Relaxed surfaces of La2Al3Si (Pmm2)

Miller indices refer to the conventional cell with roughly a = 4.4 Å, b = 4.4 Å, c = 7.5 Å. A slab's termination, or an adsorbate's site, needn't be the most stable one. Unless it was free, the lattice is the bulk crystal's, which may come from another functional.

A (010) slab (6 Al, 4 La and 2 Si atoms), relaxed in RPBE with the first 6 atoms held:
12
Lattice="4.3892 0 0 0 7.5982 0 0 0 22.3262" pbc="T T F"
La 2.195 3.927 6.78
La 0 7.592 6.78
Al 2.195 1.289 8.799
Al 0 2.575 8.799
Al 0 5.145 8.799
Si 2.195 6.397 8.799
La 0 7.568 11.026
La 2.195 3.96 11.086
Al 0 2.588 12.984
Al 2.195 1.263 13.062
Si 2.195 6.405 13.097
Al 0 5.206 13.288

A (010) slab (6 Al, 4 La and 2 Si atoms), relaxed in RPBE with the first 6 atoms held:
12
Lattice="4.3892 0 0 0 7.5982 0 0 0 22.3262" pbc="T T F"
Al 0 5.197 6.589
Al 2.195 1.26 6.769
Si 2.195 6.397 6.774
Al 0 2.586 6.852
La 0 0.001 8.799
La 2.195 3.921 8.799
Al 0 5.146 11.024
Al 2.195 1.281 11.072
Al 0 2.578 11.062
Si 2.195 6.383 11.093
La 2.195 3.923 13.071
La 0 7.584 13.077

A (010) slab with S added as an adsorbate (12 Al, 8 La, 1 S and 4 Si atoms), relaxed in RPBE with the first 12 atoms held:
25
Lattice="4.3892 7.5982 0 -4.3892 7.5982 0 0 0 22.3262" pbc="T T F"
Al 0 5.197 6.589
Al 0 12.796 6.589
Si -2.195 6.397 6.774
Si 2.195 6.397 6.774
Al -2.195 8.858 6.769
Al 2.195 8.858 6.769
Al 0 2.586 6.852
Al 0 10.185 6.852
La 0 0.001 8.799
La -2.195 3.921 8.799
La 2.195 3.921 8.799
La 0 7.599 8.799
Si 2.195 6.392 10.943
Al -0.001 5.144 11.02
Al 2.194 8.891 11.028
Al 0 12.742 11.021
Al 0.013 2.573 11.101
Al -0.013 10.171 11.101
Si -2.195 6.384 11.151
Al -2.195 8.872 11.19
La -2.195 3.894 13.032
La 0.175 7.526 13.15
La 4.212 7.525 13.149
La 2.195 4.092 13.152
S 2.194 6.415 14.837

A (010) slab with S added as an adsorbate (12 Al, 8 La, 1 S and 4 Si atoms), relaxed in RPBE with the first 12 atoms held:
25
Lattice="4.3892 7.5982 0 -4.3892 7.5982 0 0 0 22.3262" pbc="T T F"
Al 0 5.197 6.589
Al 0 12.796 6.589
Si -2.195 6.397 6.774
Si 2.195 6.397 6.774
Al -2.195 8.858 6.769
Al 2.195 8.858 6.769
Al 0 2.586 6.852
Al 0 10.185 6.852
La 0 0.001 8.799
La -2.195 3.921 8.799
La 2.195 3.921 8.799
La 0 7.599 8.799
Al 0 12.738 10.862
Al 0 10.174 11.034
Al 0 5.132 11.089
Si -2.199 6.382 11.112
Si 2.2 6.381 11.112
Al -2.204 8.883 11.109
Al 2.204 8.883 11.109
Al 0 2.574 11.173
La 0.001 7.622 13.037
La 0 15.034 13.136
La -2.021 11.574 13.155
La 2.019 11.574 13.153
S 0 12.726 14.824
